Relaxed structures from a DFT study of CHCC adsorbed on Al-terminated Al3Ti(110)

They can include metastable forms and reference structures, such as a clean host or a free molecule. Learned potentials proposed many of the starting structures, and made any amorphous part.

A slab (Al66C3HTi18), relaxed in rev-vdW-DF2 with the first 48 atoms held:
88
Lattice="10.842 0 0 -2.7105 12.9145 0 0 0 25" pbc="T T F"
Al 1.355 2.152 6
Al 4.066 2.152 6
Al 6.776 2.152 6
Al 9.487 2.152 6
Al -1.355 6.457 6
Al 1.355 6.457 6
Al 4.066 6.457 6
Al 6.776 6.457 6
Al -1.355 10.762 6
Al 1.355 10.762 6
Al 4.066 10.762 6
Al 6.776 10.762 6
Al 0 0 7.355
Ti 2.711 0 7.355
Al 5.421 0 7.355
Ti 8.132 0 7.355
Ti 0 4.305 7.355
Al 2.71 4.305 7.355
Ti 5.421 4.305 7.355
Al 8.132 4.305 7.355
Al 0 8.61 7.355
Ti 2.711 8.61 7.355
Al 5.421 8.61 7.355
Ti 8.131 8.61 7.355
Al 1.355 2.152 8.71
Al 4.066 2.152 8.71
Al 6.776 2.152 8.71
Al 9.487 2.152 8.71
Al -1.355 6.457 8.71
Al 1.355 6.457 8.71
Al 4.066 6.457 8.71
Al 6.776 6.457 8.71
Al -1.355 10.762 8.71
Al 1.355 10.762 8.71
Al 4.066 10.762 8.71
Al 6.776 10.762 8.71
Ti 0 0 10.066
Al 2.711 0 10.066
Ti 5.421 0 10.066
Al 8.132 0 10.066
Al 0 4.305 10.066
Ti 2.71 4.305 10.066
Al 5.421 4.305 10.066
Ti 8.132 4.305 10.066
Ti 0 8.61 10.066
Al 2.711 8.61 10.066
Ti 5.421 8.61 10.066
Al 8.131 8.61 10.066
Al 6.775 2.145 11.41
Al 9.487 2.148 11.411
Al 1.355 2.158 11.406
Al 4.068 2.154 11.407
Al -1.349 6.456 11.407
Al 6.771 6.456 11.405
Al -1.357 10.764 11.399
Al 1.359 10.77 11.435
Al 4.061 10.768 11.433
Al 6.779 10.762 11.399
Al 1.376 6.449 11.46
Al 4.045 6.449 11.457
Ti 8.133 8.598 12.744
Ti -0.007 4.304 12.787
Ti 5.428 4.303 12.788
Ti 2.712 8.659 12.75
Ti 0.001 12.91 12.806
Ti 5.421 12.894 12.801
Al 2.71 4.311 12.905
Al -0.039 8.571 12.86
Al 5.463 8.574 12.859
Al 8.131 4.282 12.979
Al -2.71 12.91 12.984
Al 2.711 12.9 12.957
Al -1.384 10.722 14.049
Al 6.81 10.721 14.049
Al 6.774 2.147 14.065
Al 9.486 2.145 14.066
Al 1.352 2.159 14.064
Al 4.072 2.161 14.065
Al 6.793 6.442 14.061
Al 9.471 6.443 14.065
Al 1.321 6.419 14.183
Al 4.101 6.422 14.178
Al 1.268 10.835 14.167
Al 4.155 10.835 14.168
C 2.712 9.635 14.795
C 2.713 8.281 14.916
C 2.712 7.046 15.561
H 2.713 6.953 16.658

A slab (Al66C3HTi18), relaxed in rev-vdW-DF2 with the first 48 atoms held:
88
Lattice="10.842 0 0 -2.7105 12.9145 0 0 0 25" pbc="T T F"
Al 1.355 2.152 6
Al 4.066 2.152 6
Al 6.776 2.152 6
Al 9.487 2.152 6
Al -1.355 6.457 6
Al 1.355 6.457 6
Al 4.066 6.457 6
Al 6.776 6.457 6
Al -1.355 10.762 6
Al 1.355 10.762 6
Al 4.066 10.762 6
Al 6.776 10.762 6
Al 0 0 7.355
Ti 2.711 0 7.355
Al 5.421 0 7.355
Ti 8.132 0 7.355
Ti 0 4.305 7.355
Al 2.71 4.305 7.355
Ti 5.421 4.305 7.355
Al 8.132 4.305 7.355
Al 0 8.61 7.355
Ti 2.711 8.61 7.355
Al 5.421 8.61 7.355
Ti 8.131 8.61 7.355
Al 1.355 2.152 8.71
Al 4.066 2.152 8.71
Al 6.776 2.152 8.71
Al 9.487 2.152 8.71
Al -1.355 6.457 8.71
Al 1.355 6.457 8.71
Al 4.066 6.457 8.71
Al 6.776 6.457 8.71
Al -1.355 10.762 8.71
Al 1.355 10.762 8.71
Al 4.066 10.762 8.71
Al 6.776 10.762 8.71
Ti 0 0 10.066
Al 2.711 0 10.066
Ti 5.421 0 10.066
Al 8.132 0 10.066
Al 0 4.305 10.066
Ti 2.71 4.305 10.066
Al 5.421 4.305 10.066
Ti 8.132 4.305 10.066
Ti 0 8.61 10.066
Al 2.711 8.61 10.066
Ti 5.421 8.61 10.066
Al 8.131 8.61 10.066
Al 6.782 2.15 11.394
Al 1.352 2.172 11.384
Al 4.06 2.181 11.42
Al 9.487 2.151 11.412
Al 4.081 6.45 11.392
Al 1.363 6.46 11.4
Al 6.781 6.452 11.407
Al 9.482 6.454 11.402
Al 4.08 10.756 11.391
Al 6.786 10.758 11.41
Al 1.356 10.733 11.493
Al -1.339 10.763 11.466
Ti 2.727 0.032 12.728
Ti 2.747 8.588 12.749
Ti 8.141 0.002 12.789
Ti 5.436 4.283 12.791
Ti -0.011 4.351 12.78
Al -0.024 8.556 12.808
Ti 8.132 8.6 12.772
Al 5.488 0.032 12.924
Al 2.699 4.342 12.948
Al 5.446 8.598 12.948
Al 8.141 4.349 12.953
Al -2.695 12.908 12.981
Al 1.303 2.259 14.019
Al 4.088 6.446 14.047
Al 4.121 10.748 14.034
Al 6.835 2.214 14.051
Al 9.491 2.167 14.06
Al -1.354 6.487 14.07
Al 1.376 6.487 14.068
Al 6.784 6.464 14.064
Al 6.795 10.75 14.062
Al 4.079 2.334 14.224
Al -1.358 10.702 14.194
Al 1.488 10.127 14.395
C 3.992 0.391 14.453
C 0.568 12.211 14.74
C 0.12 11.122 15.51
H 0.248 11.112 16.605
